Relaxed crystal structures

Ir6Ga3Sn2B2 (P-62m), relaxed in r2SCAN:
{"group": "P-62m", "cell": {"a": 6.394, "c": 5.543}, "sites": [["Ir", "6i", 0.2629, 0, 0.2509], ["Ga", "3f", 0.599, 0, 0], ["Sn", "2d", "1/3", "2/3", 0.5], ["B", "1a", 0, 0, 0], ["B", "1b", 0, 0, 0.5]]}
